Relaxed structures: Pnma SrCaSi(001) on R-3m KNdS2(0001)

3 cells of SrCaSi(001) on 8 of KNdS2(0001), with [100] along [1-210]; the film is strained by +3.5% and −1.9% in the plane and −0.2% along its normal. The learned potential PET-MAD placed the film on the substrate, for up to three pairs of terminations. DFT then relaxed up to 6 Å on each side of the interface, with the rest of the substrate held and the rest of the film rigid, and the same atoms of each slab alone.

The interface (30 Ca, 24 K, 24 Nd, 48 S, 30 Si and 30 Sr atoms), relaxed in r2SCAN+rVV10:
186
Lattice="-8.3442 0 0 0 -14.4526 0 0 0 57.6" pbc="T T F"
K -6.288 -10.856 6.639
K -0.03 -7.243 6.639
K -2.116 -3.63 6.639
K -4.202 -0.017 6.639
S -4.199 -12.057 8.415
S -6.285 -8.444 8.415
S -0.027 -4.831 8.415
S -2.113 -1.218 8.415
S -8.328 -12.032 8.479
S -2.07 -8.419 8.479
S -4.156 -4.806 8.479
S -6.242 -1.193 8.479
Nd -2.073 -13.24 9.992
Nd -4.16 -9.627 9.992
Nd -6.245 -6.014 9.992
Nd -8.332 -2.401 9.992
Nd -6.275 -13.256 10.073
Nd -0.017 -9.642 10.073
Nd -2.103 -6.029 10.073
Nd -4.189 -2.416 10.073
S -4.151 -14.437 11.624
S -2.11 -10.852 11.621
S -6.237 -10.824 11.624
S -8.323 -7.211 11.624
S -4.196 -7.239 11.621
S -6.282 -3.626 11.621
S -2.064 -3.598 11.624
S -0.024 -0.013 11.621
K -4.172 -12.044 13.697
K 0 -12.044 13.697
K -6.258 -8.431 13.697
K -2.086 -8.431 13.697
K -4.172 -4.817 13.697
K 0 -4.817 13.697
K -6.258 -1.204 13.697
K -2.086 -1.204 13.697
S -6.258 -13.248 15.804
S -2.086 -13.248 15.804
S -4.172 -9.635 15.804
S 0 -9.635 15.804
S -6.258 -6.022 15.804
S -2.086 -6.022 15.804
S -4.172 -2.409 15.804
S 0 -2.409 15.804
Nd -6.258 -10.839 17.342
Nd -2.086 -10.839 17.342
Nd -4.172 -7.226 17.342
Nd 0 -7.226 17.342
Nd -6.258 -3.613 17.342
Nd -2.086 -3.613 17.342
Nd -4.172 0 17.342
Nd 0 0 17.342
S -4.172 -12.044 18.879
S 0 -12.044 18.879
S -6.258 -8.431 18.879
S -2.086 -8.431 18.879
S -4.172 -4.817 18.879
S 0 -4.817 18.879
S -6.258 -1.204 18.879
S -2.086 -1.204 18.879
K -6.258 -13.248 20.986
K -2.086 -13.248 20.986
K -4.172 -9.635 20.986
K 0 -9.635 20.986
K -6.258 -6.022 20.986
K -2.086 -6.022 20.986
K -4.172 -2.409 20.986
K 0 -2.409 20.986
S -8.326 -14.439 23.062
S -4.177 -14.438 23.053
S -2.072 -10.847 23.136
S -6.27 -3.632 23.122
S -2.081 -3.646 23.106
S -6.273 -10.814 23.169
S -8.326 -7.242 23.192
S -4.194 -7.237 23.198
Nd -2.078 -1.185 24.544
Nd -6.253 -1.179 24.593
Nd -8.34 -12.08 24.689
Nd -4.178 -12.072 24.65
Nd -2.091 -8.467 24.677
Nd -8.339 -4.803 24.666
Nd -4.181 -4.772 24.657
Nd -6.258 -8.45 24.758
S -4.108 -2.34 26.11
S -6.258 -13.297 26.162
S -2.09 -13.29 26.209
S -4.121 -9.681 26.22
S -2.085 -6.018 26.215
S -0.038 -2.334 26.227
S -0.049 -9.724 26.341
S -6.309 -5.995 26.291
K -6.05 -10.991 28.207
Sr -4.153 -6.271 28.327
K -5.999 -1.274 28.274
Sr -2.28 -11.052 28.402
Sr -2.304 -1.092 28.423
K -0.591 -4.386 28.502
K -0.484 -7.573 28.553
Si -3.314 -8.603 30.244
Si -3.348 -3.721 30.189
Si -3.483 -13.358 30.251
Ca -6.398 -13.365 30.771
Ca -6.195 -8.555 30.83
Ca -6.206 -3.805 30.798
Ca -3.94 -1.335 31.836
Ca -3.932 -10.983 31.871
Ca -3.767 -6.148 31.879
Si -7.027 -6.17 32.245
Si -7.059 -1.365 32.231
Si -7.055 -10.956 32.264
Sr -1.198 -13.383 32.638
Sr -1.13 -8.633 32.673
Sr -1.138 -3.679 32.657
Sr -5.278 -13.39 34.181
Sr -5.261 -8.554 34.219
Sr -5.265 -3.758 34.205
Si -2.861 -10.982 34.757
Si -2.861 -6.165 34.757
Si -2.861 -1.347 34.757
Ca -8.059 -10.972 35.096
Ca -8.059 -6.155 35.096
Ca -8.059 -1.337 35.096
Ca -2.168 -13.392 36.414
Ca -2.168 -8.575 36.414
Ca -2.168 -3.757 36.414
Si -7.362 -13.381 36.751
Si -7.362 -8.564 36.751
Si -7.362 -3.746 36.751
Sr -4.926 -10.985 37.367
Sr -4.926 -6.168 37.367
Sr -4.926 -1.35 37.367
Sr -0.75 -10.988 38.684
Sr -0.75 -6.17 38.684
Sr -0.75 -1.353 38.684
Si -3.188 -13.383 39.302
Si -3.188 -8.565 39.302
Si -3.188 -3.747 39.302
Ca -6.335 -13.389 39.637
Ca -6.335 -8.572 39.637
Ca -6.335 -3.754 39.637
Ca -3.885 -10.97 40.957
Ca -3.885 -6.153 40.957
Ca -3.885 -1.335 40.957
Si -7.034 -10.981 41.294
Si -7.034 -6.163 41.294
Si -7.034 -1.346 41.294
Sr -1.129 -13.378 41.914
Sr -1.129 -8.561 41.914
Sr -1.129 -3.743 41.914
Sr -5.302 -13.378 43.226
Sr -5.302 -8.561 43.226
Sr -5.302 -3.743 43.226
Si -2.861 -10.982 43.845
Si -2.861 -6.165 43.845
Si -2.861 -1.347 43.845
Ca -8.059 -10.972 44.185
Ca -8.059 -6.155 44.185
Ca -8.059 -1.337 44.185
Ca -2.168 -13.392 45.502
Ca -2.168 -8.575 45.502
Ca -2.168 -3.757 45.502
Si -7.362 -13.381 45.84
Si -7.362 -8.564 45.84
Si -7.362 -3.746 45.84
Sr -4.962 -10.98 46.462
Sr -4.962 -6.162 46.462
Sr -4.962 -1.345 46.462
Sr -0.797 -10.981 47.77
Sr -0.797 -6.164 47.77
Sr -0.797 -1.346 47.77
Si -3.137 -13.385 48.521
Si -3.137 -8.567 48.521
Si -3.137 -3.75 48.521
Ca -6.26 -13.387 48.697
Ca -6.26 -8.57 48.697
Ca -6.26 -3.752 48.697
Ca -4.104 -10.977 50.134
Ca -4.104 -6.16 50.134
Ca -4.104 -1.342 50.134
Si -7.129 -10.979 50.159
Si -7.129 -6.161 50.159
Si -7.129 -1.344 50.159
Sr -0.601 -13.386 50.949
Sr -0.601 -8.568 50.949
Sr -0.601 -3.75 50.949

The strained slab of Pnma SrCaSi(001) alone (30 Ca, 30 Si and 30 Sr atoms), relaxed in r2SCAN+rVV10:
90
Lattice="-8.3442 0 0 0 -14.4526 0 0 0 34.56" pbc="T T F"
Sr -1.282 -10.983 6.625
Sr -1.28 -6.166 6.627
Sr -1.282 -1.349 6.625
Ca -6.118 -13.396 7.447
Si -3.09 -13.395 7.42
Ca -6.118 -8.578 7.447
Si -3.09 -8.578 7.42
Ca -6.118 -3.76 7.447
Si -3.09 -3.76 7.421
Ca -3.95 -10.987 8.887
Ca -3.951 -6.169 8.887
Ca -3.95 -1.351 8.888
Si -7.075 -10.984 9.07
Si -7.075 -6.166 9.07
Si -7.075 -1.349 9.07
Sr -1.062 -13.393 9.803
Sr -1.063 -8.575 9.804
Sr -1.062 -3.757 9.803
Sr -5.264 -13.394 11.118
Sr -5.264 -8.577 11.117
Sr -5.264 -3.76 11.117
Si -2.86 -10.99 11.743
Si -2.86 -6.173 11.743
Si -2.86 -1.355 11.743
Ca -8.059 -10.98 12.082
Ca -8.059 -6.163 12.082
Ca -8.059 -1.345 12.082
Ca -2.167 -13.4 13.4
Ca -2.167 -8.583 13.4
Ca -2.167 -3.765 13.4
Si -7.361 -13.389 13.737
Si -7.361 -8.572 13.737
Si -7.361 -3.754 13.737
Sr -4.925 -10.993 14.353
Sr -4.925 -6.176 14.353
Sr -4.925 -1.358 14.353
Sr -0.749 -10.996 15.67
Sr -0.749 -6.179 15.67
Sr -0.749 -1.361 15.67
Si -3.187 -13.391 16.288
Si -3.187 -8.573 16.288
Si -3.187 -3.756 16.288
Ca -6.335 -13.397 16.623
Ca -6.335 -8.58 16.623
Ca -6.335 -3.762 16.623
Ca -3.884 -10.978 17.943
Ca -3.884 -6.161 17.943
Ca -3.884 -1.343 17.943
Si -7.033 -10.989 18.28
Si -7.033 -6.171 18.28
Si -7.033 -1.354 18.28
Sr -1.128 -13.386 18.901
Sr -1.128 -8.569 18.901
Sr -1.128 -3.751 18.901
Sr -5.301 -13.386 20.212
Sr -5.301 -8.569 20.212
Sr -5.301 -3.751 20.212
Si -2.86 -10.99 20.831
Si -2.86 -6.173 20.831
Si -2.86 -1.355 20.831
Ca -8.059 -10.98 21.171
Ca -8.059 -6.163 21.171
Ca -8.059 -1.345 21.171
Ca -2.167 -13.4 22.488
Ca -2.167 -8.583 22.488
Ca -2.167 -3.765 22.488
Si -7.361 -13.389 22.826
Si -7.361 -8.572 22.826
Si -7.361 -3.754 22.826
Sr -4.961 -10.988 23.449
Sr -4.961 -6.17 23.449
Sr -4.961 -1.353 23.449
Sr -0.796 -10.989 24.756
Sr -0.796 -6.172 24.756
Sr -0.796 -1.354 24.756
Si -3.136 -13.393 25.507
Si -3.136 -8.575 25.507
Si -3.136 -3.758 25.507
Ca -6.259 -13.396 25.683
Ca -6.259 -8.578 25.683
Ca -6.259 -3.76 25.683
Si -7.128 -10.987 27.145
Ca -4.103 -10.985 27.12
Si -7.128 -6.169 27.145
Ca -4.103 -6.168 27.12
Si -7.128 -1.352 27.145
Ca -4.103 -1.35 27.12
Sr -0.6 -13.394 27.935
Sr -0.6 -8.576 27.935
Sr -0.6 -3.759 27.935
